Relaxed surfaces of CaV3O6 (P42/nmc)

Miller indices refer to the conventional cell with roughly a = 7.5 Å, c = 7.5 Å. A slab's termination, or an adsorbate's site, needn't be the most stable one. Unless it was free, the lattice is the bulk crystal's, which may come from another functional.

A (320) slab (20 Ca, 120 O and 60 V atoms, net moment 100 μB), relaxed in r2SCAN with the first 80 atoms held:
200
Lattice="7.5042 0 0 0 26.7016 0 0 0 26.2539" pbc="T T F"
O 3.494 2.798 11.22
O 4.382 5.488 11.152
O 6.874 16.154 11.227
O 7.246 18.832 11.157
O 5.628 1.155 11.261
V 1.876 11.81 11.387
V 5.628 11.81 11.387
Ca 2.078 25.161 11.387
Ca 5.83 25.161 11.387
O 6.874 7.467 11.547
O 5.628 22.466 11.514
O 7.246 4.789 11.618
O 4.382 18.132 11.623
O 3.494 20.823 11.555
O 5.628 13.738 11.773
V 0 1.027 11.901
V 3.752 1.027 11.901
V 0 14.378 11.901
V 3.752 14.378 11.901
O 1.876 15.018 12.029
O 4.01 7.933 12.247
O 3.122 10.623 12.179
O 0.258 23.966 12.184
O 1.876 6.29 12.288
O 0.63 21.289 12.254
Ca 1.675 3.594 12.414
Ca 5.427 3.594 12.414
V 1.876 16.945 12.414
V 5.628 16.945 12.414
O 1.876 0.899 12.541
O 0.258 9.924 12.645
O 0.63 12.602 12.574
O 4.01 25.958 12.582
O 3.122 23.267 12.65
O 1.876 18.873 12.8
V 0 6.162 12.928
V 3.752 6.162 12.928
V 0 19.513 12.928
V 3.752 19.513 12.928
O 5.628 20.153 13.056
O 7.246 2.4 13.211
O 4.382 15.758 13.206
O 5.628 11.425 13.315
O 3.494 13.068 13.274
O 6.874 26.424 13.281
Ca 2.078 8.729 13.441
Ca 5.83 8.729 13.441
V 1.876 22.08 13.441
V 5.628 22.08 13.441
O 3.494 4.391 13.609
O 5.628 6.034 13.568
O 6.874 17.737 13.601
O 4.382 1.7 13.677
O 7.246 15.059 13.672
O 5.628 24.008 13.827
V 0 11.297 13.955
V 3.752 11.297 13.955
V 0 24.648 13.955
V 3.752 24.648 13.955
O 1.876 25.288 14.083
O 0.258 7.535 14.238
O 3.122 20.893 14.233
O 0.63 4.857 14.308
O 1.876 16.56 14.342
O 4.01 18.203 14.301
V 1.876 0.513 14.468
V 5.628 0.513 14.468
Ca 1.675 13.864 14.468
Ca 5.427 13.864 14.468
O 4.01 9.526 14.636
O 1.876 11.169 14.595
O 0.63 22.872 14.628
O 3.122 6.835 14.704
O 0.258 20.194 14.699
O 1.876 2.441 14.854
V 0 3.081 14.982
V 3.752 3.081 14.982
V 0 16.432 14.982
V 3.752 16.432 14.982
O 5.628 3.721 15.11
O 7.357 10.997 7.612
O 4.539 24.104 7.732
O 4.164 13.83 8.026
O 1.861 12.681 8.292
O 0.45 1.028 8.393
Ca 1.606 9.621 8.371
Ca 5.63 9.825 8.549
O 1.923 25.083 8.47
O 2.749 2.87 8.557
V 5.834 22.878 8.574
O 0.239 16.17 8.652
V 2.952 23.472 8.727
V 3.992 25.751 8.741
V 0.213 12.208 8.801
V 0.149 25.817 8.84
O 5.716 26.526 8.761
O 3.54 10.555 8.88
V 3.724 12.426 8.854
O 4.276 21.96 9.134
O 7.361 8.545 9.196
O 3.358 19.008 9.179
Ca 5.818 14.779 9.333
Ca 2.016 14.894 9.326
O 5.639 17.704 9.348
V 1.927 1.614 9.366
O 5.769 3.369 9.425
O 6.907 5.998 9.364
O 5.672 12.16 9.441
O 7.002 21.449 9.382
V 6.333 1.57 9.459
O 4.447 7.972 9.478
O 6.876 24.068 9.475
O 1.796 5.016 9.849
V 7.336 17.336 9.843
V 3.567 4.078 9.865
V 7.418 4.284 9.882
O 3.077 0.342 10.044
V 3.774 17.562 9.961
O 0.723 10.956 10.142
O 0.256 13.689 10.096
O 1.872 22.628 10.147
Ca 5.405 20.035 10.216
O 3.882 24.397 10.181
V 5.504 6.765 10.323
O 3.984 15.679 10.311
Ca 1.64 20.082 10.349
V 1.09 6.749 10.417
O 0.554 2.4 10.484
O 1.861 17.305 10.491
O 3.217 12.936 10.588
O 0.265 26.332 10.622
O 1.887 8.524 10.671
V 3.747 9.158 10.845
V 0.017 22.639 10.824
V 0.001 9.24 10.894
V 3.755 22.526 10.949
O 5.631 9.899 10.962
O 7.253 12.696 15.233
O 6.798 9.963 15.316
O 4.391 26.009 15.253
V 1.92 5.638 15.394
Ca 2.011 18.959 15.367
O 3.529 23.341 15.406
V 5.693 5.743 15.512
Ca 5.843 19.103 15.46
O 5.592 21.591 15.46
O 3.504 14.66 15.627
O 5.668 16.265 15.64
O 6.873 1.325 15.652
O 4.248 12.035 15.831
V 0.022 8.222 15.909
V 3.626 21.531 15.94
O 7.271 25.313 15.866
O 5.657 7.614 16.027
V 3.695 8.186 16.243
O 3.058 4.444 16.325
O 1.709 8.976 16.295
O 0.282 17.723 16.329
V 0.047 21.497 16.276
O 1.868 0.163 16.402
V 5.505 10.727 16.449
V 2.496 10.82 16.383
O 3.967 1.782 16.466
O 0.537 6.375 16.503
O 0.47 15.07 16.531
O 1.901 21.5 16.549
Ca 1.661 24.077 16.502
Ca 5.487 24.088 16.489
O 3.054 17.117 16.626
O 3.886 19.758 16.839
O 0.209 3.584 16.861
V 7.445 0.159 16.983
V 3.876 26.567 16.968
O 1.926 12.503 17.12
V 7.46 13.04 17.076
V 3.63 13.639 17.13
O 4.028 9.835 17.198
O 7.226 22.871 17.241
V 6.206 15.819 17.421
O 7.232 20.056 17.41
O 3.469 6.869 17.491
O 5.593 14.082 17.476
Ca 2.068 2.526 17.614
O 5.691 5.175 17.567
O 6.573 11.565 17.627
O 3.447 25.065 17.639
O 5.591 26.687 17.559
Ca 5.711 2.537 17.652
V 1.683 16.199 17.734
V 0.091 5.149 17.768
V 3.755 18.324 17.84
V 3.672 5.124 17.993
O 5.45 17.724 18.066
V 7.482 18.374 18.093
O 0.291 1.181 18.297
O 2.71 14.977 18.283
O 1.937 18.078 18.523
O 0.023 16.432 18.638
O 1.538 5.015 18.656
O 3.898 3.577 18.759

A (311) slab (20 Ca, 120 O and 60 V atoms, net moment 100 μB), relaxed in r2SCAN with the first 79 atoms held:
200
Lattice="10.5431 0 0 5.0626 17.4615 0 0 0 26.478" pbc="T T F"
O 6.931 2.049 11.145
V 5.272 3.141 11.144
V 10.543 3.141 11.144
O 3.612 4.232 11.142
O 6.054 10.899 11.13
V 7.803 11.872 11.144
V 13.074 11.872 11.144
O 11.59 10.666 11.249
O 9.552 12.845 11.157
O 4.155 1.607 11.403
O 8.814 10.185 11.424
O 4.982 15.718 11.387
O 9.691 1.367 11.505
O 2.709 6.745 11.5
Ca 5.093 6.441 11.642
V 10.508 6.313 11.702
V 7.768 15.044 11.702
O 10.88 15.147 11.654
O 8.619 6.186 11.762
Ca 13.183 14.915 11.762
O 1.66 2.441 11.981
V 2.671 0.754 12.261
V 7.942 0.754 12.261
O 6.861 8.393 12.263
V 5.202 9.485 12.261
V 10.473 9.485 12.261
O 3.542 10.576 12.26
O 8.744 16.529 12.542
V 2.636 3.926 12.82
Ca 7.764 4.054 12.76
V 10.439 12.657 12.82
O 12.328 12.784 12.761
O 10.067 3.822 12.869
Ca 5.31 12.529 12.88
O 6.193 0.142 13.017
O 7.695 12.225 13.023
O 5.421 3.252 13.136
O 12.133 8.785 13.099
O 6.249 17.363 13.12
O 9.357 8.304 13.274
O 11.395 6.125 13.366
V 2.601 7.098 13.379
V 7.873 7.098 13.379
O 4.35 8.071 13.393
O 6.792 14.737 13.381
V 5.132 15.829 13.379
V 10.404 15.829 13.379
O 14.016 16.92 13.378
O 6.388 5.893 13.485
O 10.324 10.945 13.622
O 14.559 14.295 13.638
O 8.05 1.971 13.736
O 3.612 5.411 13.659
O 9.552 14.055 13.741
V 5.306 1.539 13.938
Ca 10.435 1.667 13.878
V 13.109 10.27 13.938
O 5.678 10.374 13.889
O 3.417 1.412 13.997
Ca 7.981 10.142 13.998
O 12.063 15.129 14.217
O 1.66 3.62 14.498
V 5.272 4.711 14.497
V 10.543 4.711 14.497
O 8.884 5.803 14.495
V 7.803 13.442 14.497
V 13.074 13.442 14.497
O 3.542 11.755 14.777
O 7.126 8.01 14.996
Ca 7.625 16.742 14.996
Ca 10.652 7.755 15.116
V 5.237 7.883 15.056
O 9.928 16.51 15.104
V 13.04 16.614 15.056
O 6.931 4.011 15.334
O 2.493 7.451 15.258
O 6.054 12.829 15.253
O 11.59 12.589 15.355
O 5.282 15.94 15.372
O 12.787 12.079 7.54
O 1.537 0.618 7.647
O 9.393 2.577 7.595
O 3.85 8.959 7.973
V 13.197 10.402 8.037
V 5.477 1.384 8.097
V 10.558 1.377 8.128
O 7.167 0.857 8.421
O 7.3 4.522 8.441
V 12.629 13.753 8.433
Ca 10.611 4.534 8.465
O 11.689 9.559 8.542
O 9.915 13.295 8.534
Ca 7.665 13.606 8.53
O 4.071 0.408 8.596
O 2.389 4.401 8.65
O 5.455 12.8 8.592
O 11.522 15.413 8.793
V 7.523 16.787 8.819
V 5.581 4.788 8.936
O 6.249 9.632 8.863
O 14.016 14.895 8.89
O 6.305 15.437 8.856
O 5.03 2.995 9.029
O 9.476 6.376 9.035
O 12.091 6.922 9.013
V 10.534 7.946 9.046
V 5.131 8.098 8.989
V 13.054 16.604 9.033
O 9.731 0.076 9.074
O 4.381 6.23 9.147
O 9.062 8.974 9.089
V 7.957 2.621 9.194
Ca 10.155 11.124 9.412
V 5.404 11.214 9.406
O 7.847 11.573 9.4
O 11.157 2.452 9.461
Ca 2.82 2.364 9.616
O 6.825 7.258 9.63
O 3.476 10.907 9.607
V 2.574 5.619 9.854
V 8.022 5.701 9.914
V 5.127 14.239 9.873
V 10.363 14.243 9.935
O 8.766 15.413 9.953
O 12.049 13.174 10.088
O 8.988 3.881 10.242
V 7.557 9.082 10.23
O 1.931 0.117 10.491
Ca 12.954 8.831 10.627
O 6.311 4.745 10.732
O 4.642 8.508 10.68
Ca 10.385 17.213 10.708
O 11.396 4.939 10.757
O 12.83 16.959 10.793
V 5.144 17.431 10.753
O 10.715 8.011 10.932
O 6.825 13.592 10.851
O 4.01 13.115 10.98
V 10.543 11.102 15.532
O 6.161 1.372 15.611
V 7.899 2.349 15.594
V 2.722 2.401 15.555
O 9.694 3.256 15.633
O 4.171 3.614 15.605
O 12.096 9.905 15.598
O 8.856 12.117 15.605
V 5.2 11.109 15.69
O 1.247 1.071 15.808
V 7.467 5.904 15.834
O 5.305 6.176 15.941
O 7.915 14.638 15.921
O 8.831 0.592 16.047
O 4.365 9.263 16.045
O 9.474 9.524 16.081
V 5.194 14.216 16.111
Ca 10.293 14.38 16.092
O 13.856 14.112 16.244
O 11.1 5.412 16.281
Ca 2.849 5.36 16.416
O 6.954 10.457 16.612
O 11.974 16.08 16.742
O 3.711 1.095 16.842
V 2.58 8.578 16.813
O 8.801 7.056 16.862
V 10.282 17.285 16.938
V 15.565 17.328 16.852
V 7.773 8.748 16.963
V 10.661 3.302 17.248
O 1.999 3.161 17.286
O 4.623 11.599 17.257
Ca 12.898 11.928 17.292
Ca 5.337 2.842 17.388
V 8.482 11.552 17.403
O 11.313 7.87 17.526
O 10.503 11.406 17.53
V 1.944 1.147 17.628
O 7.711 2.769 17.645
O 7.061 5.407 17.712
V 10.262 6.313 17.673
O 5.933 14.349 17.686
V 7.666 14.979 17.717
V 13.196 15.069 17.716
O 9.326 15.889 17.704
O 6.765 16.748 17.696
V 5.256 6.355 17.844
O 3.665 7.345 17.773
V 10.425 9.56 17.896
O 6.332 7.932 17.963
O 10.53 1.518 18.083
O 13.016 9.81 18.114
O 8.21 13.036 18.139
O 5.94 0.689 18.246
O 14.381 16.3 18.184
O 4.57 4.872 18.329
Ca 4.852 9.586 18.279
Ca 8.186 0.745 18.393
O 8.661 9.818 18.45
V 8.133 4.261 18.529
O 9.939 4.611 18.565
O 12.5 13.828 18.581

A (210) slab (16 Ca, 96 O and 48 V atoms, net moment 80 μB), relaxed in r2SCAN with the first 74 atoms held:
160
Lattice="7.5042 0 0 0 16.5596 0 0 0 29.5478" pbc="T T F"
O 6.874 5.158 11.844
O 4.01 13.434 11.836
O 5.628 2.693 12.086
O 7.246 7.824 12.106
O 3.122 16.112 12.102
V 0 3.312 12.292
V 3.752 3.312 12.292
V 0 11.592 12.292
V 3.752 11.592 12.292
O 1.876 3.931 12.498
O 4.382 7.072 12.482
O 0.258 15.36 12.478
O 0.63 1.466 12.74
O 3.494 9.75 12.748
O 5.628 11.385 12.911
V 1.876 5.796 13.12
V 5.628 5.796 13.12
Ca 2.078 14.076 13.12
Ca 5.83 14.076 13.12
O 5.628 0.206 13.329
O 3.494 1.842 13.492
O 0.63 10.126 13.5
O 1.876 7.661 13.742
O 4.382 4.52 13.758
O 0.258 12.791 13.762
V 0 0 13.948
V 3.752 0 13.948
V 0 8.28 13.948
V 3.752 8.28 13.948
O 7.246 3.768 14.134
O 3.122 12.04 14.138
O 5.628 8.899 14.154
O 6.874 6.434 14.396
O 4.01 14.718 14.404
O 1.876 16.353 14.567
Ca 1.675 2.484 14.776
Ca 5.427 2.484 14.776
V 1.876 10.764 14.776
V 5.628 10.764 14.776
O 1.876 5.174 14.985
O 4.01 6.81 15.148
O 6.874 15.094 15.156
O 7.246 1.2 15.418
O 3.122 9.488 15.414
O 5.628 12.628 15.398
V 0 4.968 15.604
V 3.752 4.968 15.604
V 0 13.248 15.604
V 3.752 13.248 15.604
O 4.382 0.448 15.794
O 0.258 8.736 15.79
O 1.876 13.867 15.81
O 3.494 3.126 16.06
O 0.63 11.402 16.052
O 5.628 4.761 16.223
Ca 2.078 7.452 16.432
Ca 5.83 7.452 16.432
V 1.876 15.732 16.432
V 5.628 15.732 16.432
O 5.628 10.142 16.641
O 0.63 3.502 16.812
O 3.494 11.778 16.804
O 1.876 1.037 17.053
O 0.258 6.168 17.074
O 4.382 14.456 17.07
V 0 1.656 17.26
V 3.752 1.656 17.26
V 0 9.936 17.26
V 3.752 9.936 17.26
O 3.122 5.416 17.45
O 7.246 13.704 17.446
O 5.628 2.275 17.466
O 4.01 8.094 17.716
O 6.874 16.37 17.708
O 7.411 0.52 7.656
Ca 1.574 15.55 8.169
O 3.515 0.097 8.33
Ca 5.595 15.895 8.347
O 4.168 3.356 8.41
O 5.471 9.775 8.372
O 1.841 2.22 8.55
O 2.505 11.122 8.833
O 7.41 11.712 8.758
V 3.704 1.821 8.928
O 7.164 14.361 8.862
V 0.236 1.559 9.01
V 7.076 9.87 9.119
O 4.478 13.824 9.068
V 3.871 10.125 9.246
O 0.217 5.461 9.276
O 0.376 8.33 9.401
V 5.926 12.76 9.524
O 5.653 1.405 9.581
Ca 5.832 4.122 9.844
Ca 1.997 4.204 9.806
V 1.424 12.366 9.801
O 0.847 0.136 10.112
O 5.57 6.814 10.123
O 3.545 8.626 10.141
O 1.915 14.214 10.164
O 0.26 2.866 10.448
V 7.42 6.681 10.437
O 4.657 11.236 10.431
V 3.821 14.699 10.586
V 3.856 6.679 10.707
V 0.02 14.947 10.654
O 3.377 1.887 10.822
O 5.576 15.585 10.789
O 7.239 10.308 10.888
O 3.959 4.77 10.961
O 6.973 13.08 11.079
O 1.909 6.512 11.175
V 5.203 0.865 11.439
V 1.88 0.848 11.55
Ca 1.647 8.989 11.497
O 1.847 11.762 11.566
Ca 5.46 9.134 11.683
O 1.909 9.734 17.891
V 1.944 4.11 17.979
V 5.713 4.216 18.025
Ca 5.43 12.38 18.01
Ca 1.687 12.468 18.058
O 1.889 15.049 18.284
O 6.789 8.413 18.42
O 3.999 0.28 18.555
O 7.256 11.127 18.697
O 3.112 2.855 18.794
V 0.035 6.6 18.824
V 3.739 15.017 18.844
O 5.676 5.995 18.866
V 0.015 14.848 18.985
V 3.707 6.54 19.136
O 0.275 1.884 19.185
O 4.214 10.337 19.223
O 0.686 4.736 19.252
O 1.705 7.31 19.282
O 3.643 13.057 19.38
V 2.44 9.1 19.611
V 5.48 8.959 19.663
O 5.643 14.843 19.653
Ca 5.831 0.687 19.832
O 5.774 3.442 19.987
O 0.672 13.202 20.133
Ca 2.138 0.854 20.161
V 0.114 3.333 20.292
O 3.491 5.108 20.311
O 3.979 8.043 20.305
V 3.956 3.385 20.4
V 7.316 11.337 20.508
O 1.806 10.577 20.616
O 0.538 15.8 20.609
V 3.527 11.573 20.702
O 3.234 15.338 20.736
O 6.418 9.659 20.898
O 5.573 12.192 20.939
V 4.584 13.812 20.92
O 3.973 1.886 21.21
V 1.687 14.304 21.158
O 1.183 2.864 21.45
O 2.996 13.051 21.883

A (111) slab (12 Ca, 72 O and 36 V atoms, net moment 60 μB), relaxed in r2SCAN with the first 50 atoms held:
120
Lattice="10.4732 0 0 5.2366 9.1507 0 0 0 28.1105" pbc="T T F"
O 6.846 6.295 11.804
O 4.221 7.363 11.825
Ca 10.473 9.106 11.803
O 4.584 4.696 11.918
V 7.855 4.696 11.918
O 11.126 4.696 11.918
V 13.092 4.696 11.918
Ca 10.473 0.286 12.034
O 4.221 2.028 12.012
O 6.846 3.096 12.033
O 9.458 2.452 12.307
O 12.083 7.328 12.525
O 7.855 8.898 12.454
V 2.618 1.659 12.992
V 7.855 1.659 12.992
V 5.237 6.234 12.992
V 10.473 6.234 12.992
O 2.618 3.571 13.53
O 8.864 5.14 13.459
O 6.252 0.866 13.677
O 8.864 0.221 13.952
O 1.015 1.29 13.972
Ca 5.237 3.032 13.95
O 5.889 7.773 14.066
V 7.855 7.773 14.066
O 9.82 7.773 14.066
V 13.092 7.773 14.066
Ca 10.473 3.363 14.181
O 6.252 5.105 14.159
O 3.627 6.173 14.18
O 11.488 5.529 14.454
O 7.855 2.824 14.601
O 3.627 1.254 14.672
V 5.237 0.161 15.139
V 10.473 0.161 15.139
V 7.855 4.736 15.139
V 13.092 4.736 15.139
O 12.083 8.217 15.606
O 7.855 6.648 15.678
O 4.221 3.943 15.824
O 12.083 3.298 16.099
O 9.458 4.367 16.12
Ca 5.237 6.109 16.098
V 2.618 1.699 16.213
O 5.889 1.699 16.213
V 7.855 1.699 16.213
O 9.82 1.699 16.213
O 1.61 0.1 16.327
Ca 10.473 6.44 16.328
O 14.695 8.182 16.306
O 4.425 1.669 7.393
O 7.636 4.135 7.425
O 9.444 8.213 7.411
O 6.184 7.94 7.629
O 6.913 0.381 7.745
Ca 5.442 3.572 7.685
O 11.903 6.075 7.845
O 4.003 5.256 7.873
V 12.534 7.75 8.117
V 7.908 8.395 8.144
O 1.737 1.027 8.212
V 5.076 0.561 8.412
V 0.148 0.068 8.722
V 13.035 4.83 8.718
V 7.814 4.885 8.887
O 8.06 6.681 9.137
O 14.088 8.224 9.115
O 11.654 3.69 9.293
V 7.826 0.977 9.469
O 9.613 1.594 9.492
V 2.429 1.957 9.635
O 3.698 3.329 9.623
O 3.572 0.167 9.728
O 6.001 1.761 9.664
O 6.233 4.454 9.683
O 11.519 8.079 9.729
Ca 10.531 6.01 9.768
Ca 5.081 6.376 9.813
O 6.18 8.461 10.191
O 8.909 4.32 10.284
O 13.091 5.851 10.271
V 10.396 3.103 10.781
V 5.254 3.139 10.876
V 7.849 7.756 10.9
V 13.115 7.754 10.939
O 7.809 0.471 11.349
O 1.53 2.014 11.283
O 9.503 6.979 11.515
O 9.467 8.614 16.728
O 13.033 5.895 16.776
O 6.859 4.371 16.855
V 10.522 3.308 17.249
V 7.862 7.745 17.177
V 5.247 3.284 17.254
V 13.106 7.747 17.358
O 3.673 2.14 17.716
O 7.954 0.6 18.001
Ca 10.339 0.17 18.128
O 6.266 7.324 18.142
O 8.823 6.287 18.246
O 4.578 4.793 18.288
Ca 5.27 0.518 18.449
O 11.189 4.884 18.389
V 7.679 4.746 18.52
O 11.402 7.541 18.525
O 8.99 3.346 18.625
O 11.466 2.045 18.662
V 13.174 5.309 18.651
O 6.328 2.611 18.915
O 14.062 7.004 19.07
V 5.346 6.177 19.24
V 7.964 1.94 19.306
V 2.749 2.171 19.31
V 10.369 6.271 19.287
O 3.464 0.791 19.954
O 2.6 3.813 19.981
O 6.753 5.331 19.958
Ca 10.605 3.424 20.381
O 8.949 1.689 20.64
O 10.249 5.627 20.82
